Relaxed surfaces of MgCd2Se3 (Imm2)

Miller indices refer to the conventional cell with roughly a = 4.3 Å, b = 13.0 Å, c = 6.1 Å. A slab's termination, or an adsorbate's site, needn't be the most stable one. Unless it was free, the lattice is the bulk crystal's, which may come from another functional.

A (132) slab (10 Cd, 5 Mg and 15 Se atoms), relaxed in r2SCAN+rVV10 with the first 6 atoms held:
30
Lattice="7.3956 0 0 -0.0135 10.4712 0 0 0 23.0265" pbc="T T F"
Cd 7.391 0.02 11.505
Cd 2.477 3.51 11.517
Se 4.96 4.424 11.461
Mg 4.919 6.989 11.525
Se 7.331 7.849 11.516
Se 2.496 0.868 11.566
Se 0.092 7.872 7.037
Se 2.508 0.782 7.056
Se 5.07 4.257 7.123
Cd 2.792 3.245 7.743
Cd 5.286 6.742 7.736
Mg 0.275 10.283 7.685
Cd 3.654 0.036 9.293
Se 6.161 0.94 9.344
Mg 6.133 3.51 9.32
Cd 1.178 7.04 9.274
Se 1.15 4.385 9.401
Se 3.691 7.861 9.456
Se 6.087 0.909 13.625
Se 3.693 7.923 13.575
Mg 3.685 0.02 13.723
Cd 6.099 3.561 13.734
Se 1.229 4.388 13.687
Cd 1.188 7.044 13.747
Mg 2.773 3.28 15.338
Cd 5.252 6.777 15.312
Cd 0.337 10.27 15.285
Se 2.617 0.846 15.875
Se 4.964 4.31 15.979
Se 0.104 7.812 16.017

A (100) slab (10 Cd, 5 Mg and 15 Se atoms), relaxed in r2SCAN+rVV10:
30
Lattice="6.0345 0 0 0 12.8085 0 0 0 22.9376" pbc="T T F"
Se 4.511 2.078 6.98
Se 4.511 10.731 6.98
Se 4.419 6.404 7.081
Mg 5.747 0 7.622
Cd 5.688 4.254 7.684
Cd 5.688 8.555 7.684
Cd 3.154 2.109 9.227
Cd 3.154 10.699 9.227
Se 1.655 4.299 9.339
Mg 3.123 6.404 9.274
Se 1.655 8.51 9.339
Se 1.539 0 9.353
Mg 0.103 0 11.469
Se 4.62 2.081 11.469
Cd 0.088 4.271 11.469
Se 4.523 6.404 11.469
Cd 0.088 8.537 11.469
Se 4.62 10.728 11.469
Se 1.539 0 13.584
Se 1.655 4.299 13.599
Se 1.655 8.51 13.599
Cd 3.154 2.109 13.711
Mg 3.123 6.404 13.663
Cd 3.154 10.699 13.711
Mg 5.747 0 15.316
Cd 5.688 4.254 15.254
Cd 5.688 8.555 15.254
Se 4.419 6.404 15.856
Se 4.511 2.078 15.957
Se 4.511 10.731 15.957

A (010) slab (4 Cd, 2 Mg and 6 Se atoms), relaxed in r2SCAN+rVV10:
12
Lattice="4.2788 0 0 0 6.0345 0 0 0 25.0302" pbc="T T F"
Se 2.139 1.564 7.044
Cd 0 0.326 7.749
Mg 2.139 2.93 9.188
Se 0 4.339 9.383
Se 2.139 1.446 11.323
Cd 0 5.923 11.528
Cd 2.139 2.906 13.502
Se 0 4.463 13.707
Se 2.139 1.322 15.647
Mg 0 5.947 15.842
Cd 2.139 3.343 17.281
Se 0 4.582 17.986

A (010) slab with H added as an adsorbate (8 Cd, 1 H, 4 Mg and 12 Se atoms), relaxed in r2SCAN+rVV10 with the first 12 atoms held:
25
Lattice="4.2788 6.0345 0 -4.2788 6.0345 0 0 0 25.0302" pbc="T T F"
Se -2.139 7.599 5.794
Se 2.139 7.599 5.794
Cd 0 0.326 6.499
Cd 0 6.36 6.499
Mg -2.139 8.964 7.938
Mg 2.139 8.964 7.938
Se 0 4.339 8.133
Se 0 10.373 8.133
Se -2.139 7.48 10.073
Se 2.139 7.48 10.073
Cd 0 5.923 10.278
Cd 0 11.957 10.278
Cd -2.098 8.926 12.25
Cd 2.125 8.997 12.212
Se 0.034 4.436 12.452
Se 0.001 10.552 12.512
Se -2.018 7.339 14.392
Se 2.181 7.43 14.408
Mg 0.105 5.91 14.566
Mg -4.204 6.061 14.642
Cd 2.328 3.651 15.627
Cd -2.305 3.392 15.993
Se -0.188 4.689 16.864
Se 0.047 10.822 16.863
H -1.111 5.65 17.557

A (010) slab with H added as an adsorbate (8 Cd, 1 H, 4 Mg and 12 Se atoms, net moment 1 μB), relaxed in r2SCAN+rVV10 with the first 12 atoms held:
25
Lattice="4.2788 6.0345 0 -4.2788 6.0345 0 0 0 25.0302" pbc="T T F"
Se -2.139 7.599 5.794
Se 2.139 7.599 5.794
Cd 0 0.326 6.499
Cd 0 6.36 6.499
Mg -2.139 8.964 7.938
Mg 2.139 8.964 7.938
Se 0 4.339 8.133
Se 0 10.373 8.133
Se -2.139 7.48 10.073
Se 2.139 7.48 10.073
Cd 0 5.923 10.278
Cd 0 11.957 10.278
Cd 2.155 8.955 12.236
Cd -2.18 8.887 12.312
Se -0.022 10.447 12.413
Se 0.001 4.476 12.476
Se 2.142 7.364 14.4
Mg 0.026 12.021 14.425
Se -2.143 7.399 14.494
Mg -0.014 5.947 14.625
Cd -1.967 3.335 16.018
Se -0.155 10.273 16.384
Cd 1.64 2.622 16.911
Se -0.045 4.716 16.851
H 0.183 11.197 17.477

A (010) slab with H added as an adsorbate (8 Cd, 1 H, 4 Mg and 12 Se atoms, net moment 1 μB), relaxed in r2SCAN+rVV10 with the first 12 atoms held:
25
Lattice="4.2788 6.0345 0 -4.2788 6.0345 0 0 0 25.0302" pbc="T T F"
Se -2.139 7.599 5.794
Se 2.139 7.599 5.794
Cd 0 0.326 6.499
Cd 0 6.36 6.499
Mg -2.139 8.964 7.938
Mg 2.139 8.964 7.938
Se 0 4.339 8.133
Se 0 10.373 8.133
Se -2.139 7.48 10.073
Se 2.139 7.48 10.073
Cd 0 5.923 10.278
Cd 0 11.957 10.278
Cd -2.137 8.984 12.217
Cd 2.144 8.911 12.28
Se -0.007 4.466 12.458
Se 0.013 10.498 12.456
Se 2.148 7.32 14.427
Se -2.133 7.432 14.413
Mg -0.028 5.916 14.631
Mg 0.043 11.948 14.629
H -2.145 5.036 14.682
Cd -2.133 3.411 15.938
Cd 2.147 3.389 16.103
Se 0.011 4.586 16.82
Se 0.004 10.622 16.82

A (010) slab (8 Cd, 4 Mg and 12 Se atoms), relaxed in r2SCAN+rVV10 with the first 12 atoms held:
24
Lattice="4.2788 6.0345 0 -4.2788 6.0345 0 0 0 25.0302" pbc="T T F"
Se -2.139 7.599 5.794
Se 2.139 7.599 5.794
Cd 0 0.326 6.499
Cd 0 6.36 6.499
Mg -2.139 8.964 7.938
Mg 2.139 8.964 7.938
Se 0 4.339 8.133
Se 0 10.373 8.133
Se -2.139 7.48 10.073
Se 2.139 7.48 10.073
Cd 0 5.923 10.278
Cd 0 11.957 10.278
Cd -2.168 8.936 12.256
Cd 2.111 8.937 12.255
Se -0.028 4.459 12.457
Se -0.028 10.494 12.458
Se -2.193 7.346 14.4
Se 2.086 7.351 14.4
Mg -0.052 5.939 14.597
Mg -0.055 11.973 14.598
Cd -2.208 3.335 16.039
Cd 2.07 3.328 16.04
Se -0.066 4.573 16.741
Se -0.069 10.607 16.742

A (010) slab with O added as an adsorbate (8 Cd, 4 Mg, 1 O and 12 Se atoms), relaxed in r2SCAN+rVV10 with the first 16 atoms held:
25
Lattice="4.2788 6.0345 0 -4.2788 6.0345 0 0 0 25.0302" pbc="T T F"
Se -2.139 7.599 5.794
Se 2.139 7.599 5.794
Cd 0 0.326 6.499
Cd 0 6.36 6.499
Mg -2.139 8.964 7.938
Mg 2.139 8.964 7.938
Se 0 4.339 8.133
Se 0 10.373 8.133
Se -2.139 7.48 10.073
Se 2.139 7.48 10.073
Cd 0 5.923 10.278
Cd 0 11.957 10.278
Cd -2.139 8.94 12.252
Cd 2.139 8.94 12.252
Se 0 4.463 12.457
Se 0 10.497 12.457
Se 2.218 7.203 14.392
O -2.193 6.22 14.594
Se -1.615 7.966 14.617
Mg -0.202 5.798 14.668
Mg -4.1 5.851 14.662
Cd -2.21 3.134 16.05
Cd 2.043 3.713 16.544
Se -0.251 4.615 16.944
Se 0.103 10.64 16.905

A (010) slab with O added as an adsorbate (8 Cd, 4 Mg, 1 O and 12 Se atoms), relaxed in r2SCAN+rVV10 with the first 16 atoms held:
25
Lattice="4.2788 6.0345 0 -4.2788 6.0345 0 0 0 25.0302" pbc="T T F"
Se -2.139 7.599 5.794
Se 2.139 7.599 5.794
Cd 0 0.326 6.499
Cd 0 6.36 6.499
Mg -2.139 8.964 7.938
Mg 2.139 8.964 7.938
Se 0 4.339 8.133
Se 0 10.373 8.133
Se -2.139 7.48 10.073
Se 2.139 7.48 10.073
Cd 0 5.923 10.278
Cd 0 11.957 10.278
Cd -2.139 8.94 12.252
Cd 2.139 8.94 12.252
Se 0 4.463 12.457
Se 0 10.497 12.457
Se -2.174 7.334 14.366
Se 2.174 7.345 14.363
Mg 0.005 5.993 14.565
Mg -0.005 11.916 14.611
O 0.066 5.365 16.325
Cd -2.086 9.091 16.267
Cd 2.066 9.101 16.263
Se -0.014 10.546 16.765
Se -0.006 3.944 17.386

A (010) slab with O added as an adsorbate (8 Cd, 4 Mg, 1 O and 12 Se atoms), relaxed in r2SCAN+rVV10 with the first 16 atoms held:
25
Lattice="4.2788 6.0345 0 -4.2788 6.0345 0 0 0 25.0302" pbc="T T F"
Se -2.139 7.599 5.794
Se 2.139 7.599 5.794
Cd 0 0.326 6.499
Cd 0 6.36 6.499
Mg -2.139 8.964 7.938
Mg 2.139 8.964 7.938
Se 0 4.339 8.133
Se 0 10.373 8.133
Se -2.139 7.48 10.073
Se 2.139 7.48 10.073
Cd 0 5.923 10.278
Cd 0 11.957 10.278
Cd -2.139 8.94 12.252
Cd 2.139 8.94 12.252
Se 0 4.463 12.457
Se 0 10.497 12.457
Se -2.004 6.942 13.967
Se 2.154 7.302 14.373
Mg 0.15 5.785 14.679
Mg -0.033 11.933 14.798
O -3.032 7.272 15.468
Cd 1.985 9.255 16.053
Cd 1.798 3.141 16.329
Se -0.249 10.305 16.768
Se -0.262 4.586 16.858

A (010) slab with O added as an adsorbate (8 Cd, 4 Mg, 1 O and 12 Se atoms), relaxed in r2SCAN+rVV10 with the first 16 atoms held:
25
Lattice="4.2788 6.0345 0 -4.2788 6.0345 0 0 0 25.0302" pbc="T T F"
Se -2.139 7.599 5.794
Se 2.139 7.599 5.794
Cd 0 0.326 6.499
Cd 0 6.36 6.499
Mg -2.139 8.964 7.938
Mg 2.139 8.964 7.938
Se 0 4.339 8.133
Se 0 10.373 8.133
Se -2.139 7.48 10.073
Se 2.139 7.48 10.073
Cd 0 5.923 10.278
Cd 0 11.957 10.278
Cd -2.139 8.94 12.252
Cd 2.139 8.94 12.252
Se 0 4.463 12.457
Se 0 10.497 12.457
Se -2.147 7.198 14.263
Se 2.271 7.47 14.457
Mg 0.137 6.065 14.591
Mg -0.01 11.887 14.601
Cd 1.868 2.987 16.044
Cd -1.801 3.53 16
Se 0.291 4.784 16.787
O -0.437 9.003 16.759
Se 0.315 10.631 16.865

A (010) slab with S added as an adsorbate (8 Cd, 4 Mg, 1 S and 12 Se atoms), relaxed in r2SCAN+rVV10 with the first 16 atoms held:
25
Lattice="4.2788 6.0345 0 -4.2788 6.0345 0 0 0 25.0302" pbc="T T F"
Se -2.139 7.599 5.794
Se 2.139 7.599 5.794
Cd 0 0.326 6.499
Cd 0 6.36 6.499
Mg -2.139 8.964 7.938
Mg 2.139 8.964 7.938
Se 0 4.339 8.133
Se 0 10.373 8.133
Se -2.139 7.48 10.073
Se 2.139 7.48 10.073
Cd 0 5.923 10.278
Cd 0 11.957 10.278
Cd -2.139 8.94 12.252
Cd 2.139 8.94 12.252
Se 0 4.463 12.457
Se 0 10.497 12.457
Mg 0.032 6.034 14.445
Se -2.203 7.333 14.382
Se 2.145 7.509 14.495
Mg 4.179 5.909 14.625
Cd -2.121 3.548 16.18
Cd -1.065 8.319 16.535
Se 0.198 4.621 16.581
Se -0.064 10.66 16.834
S -0.168 6.418 17.869

A (010) slab with S added as an adsorbate (8 Cd, 4 Mg, 1 S and 12 Se atoms), relaxed in r2SCAN+rVV10 with the first 16 atoms held:
25
Lattice="4.2788 6.0345 0 -4.2788 6.0345 0 0 0 25.0302" pbc="T T F"
Se -2.139 7.599 5.794
Se 2.139 7.599 5.794
Cd 0 0.326 6.499
Cd 0 6.36 6.499
Mg -2.139 8.964 7.938
Mg 2.139 8.964 7.938
Se 0 4.339 8.133
Se 0 10.373 8.133
Se -2.139 7.48 10.073
Se 2.139 7.48 10.073
Cd 0 5.923 10.278
Cd 0 11.957 10.278
Cd -2.139 8.94 12.252
Cd 2.139 8.94 12.252
Se 0 4.463 12.457
Se 0 10.497 12.457
Se -2.207 7.349 14.378
Se 2.153 7.398 14.406
Mg -0.005 6.016 14.48
Mg -0.045 11.911 14.647
Cd 1.987 9.24 16.256
Cd 2.088 3.01 16.367
Se -0.178 10.548 16.805
Se -0.547 5.319 16.874
S -0.053 3.21 17.619

A (010) slab with S added as an adsorbate (8 Cd, 4 Mg, 1 S and 12 Se atoms), relaxed in r2SCAN+rVV10 with the first 16 atoms held:
25
Lattice="4.2788 6.0345 0 -4.2788 6.0345 0 0 0 25.0302" pbc="T T F"
Se -2.139 7.599 5.794
Se 2.139 7.599 5.794
Cd 0 0.326 6.499
Cd 0 6.36 6.499
Mg -2.139 8.964 7.938
Mg 2.139 8.964 7.938
Se 0 4.339 8.133
Se 0 10.373 8.133
Se -2.139 7.48 10.073
Se 2.139 7.48 10.073
Cd 0 5.923 10.278
Cd 0 11.957 10.278
Cd -2.139 8.94 12.252
Cd 2.139 8.94 12.252
Se 0 4.463 12.457
Se 0 10.497 12.457
Se 2.109 7.237 14.287
Se -2.117 7.252 14.296
Mg -0.008 5.851 14.624
Mg 0.001 11.925 14.74
Cd -1.861 2.94 16.141
Cd 1.855 2.964 16.144
Se 0 10.018 16.642
Se -0.013 4.537 16.848
S -0.007 0.123 17.208

A (010) slab with S added as an adsorbate (8 Cd, 4 Mg, 1 S and 12 Se atoms), relaxed in r2SCAN+rVV10 with the first 16 atoms held:
25
Lattice="4.2788 6.0345 0 -4.2788 6.0345 0 0 0 25.0302" pbc="T T F"
Se -2.139 7.599 5.794
Se 2.139 7.599 5.794
Cd 0 0.326 6.499
Cd 0 6.36 6.499
Mg -2.139 8.964 7.938
Mg 2.139 8.964 7.938
Se 0 4.339 8.133
Se 0 10.373 8.133
Se -2.139 7.48 10.073
Se 2.139 7.48 10.073
Cd 0 5.923 10.278
Cd 0 11.957 10.278
Cd -2.139 8.94 12.252
Cd 2.139 8.94 12.252
Se 0 4.463 12.457
Se 0 10.497 12.457
Se -2.155 7.212 14.233
Se 2.152 7.251 14.296
Mg 0.004 5.859 14.632
Mg -0.005 11.803 14.789
Cd 1.929 2.991 15.953
Cd -1.988 3.06 16.002
Se -0.005 4.505 16.769
S -3.18 5.007 16.903
Se 3.129 4.916 17.096

A (010) slab with S added as an adsorbate (8 Cd, 4 Mg, 1 S and 12 Se atoms), relaxed in r2SCAN+rVV10 with the first 16 atoms held:
25
Lattice="4.2788 6.0345 0 -4.2788 6.0345 0 0 0 25.0302" pbc="T T F"
Se -2.139 7.599 5.794
Se 2.139 7.599 5.794
Cd 0 0.326 6.499
Cd 0 6.36 6.499
Mg -2.139 8.964 7.938
Mg 2.139 8.964 7.938
Se 0 4.339 8.133
Se 0 10.373 8.133
Se -2.139 7.48 10.073
Se 2.139 7.48 10.073
Cd 0 5.923 10.278
Cd 0 11.957 10.278
Cd -2.139 8.94 12.252
Cd 2.139 8.94 12.252
Se 0 4.463 12.457
Se 0 10.497 12.457
Se -2.23 7.01 14.035
Se 2.075 7.335 14.385
Mg 4.139 5.877 14.634
Mg 0.058 5.794 14.764
Cd -2.188 3.233 16.109
S -1.437 7.265 16.114
Cd 2.379 3.583 16.627
Se 0.015 4.349 16.869
Se 0.265 10.91 16.908
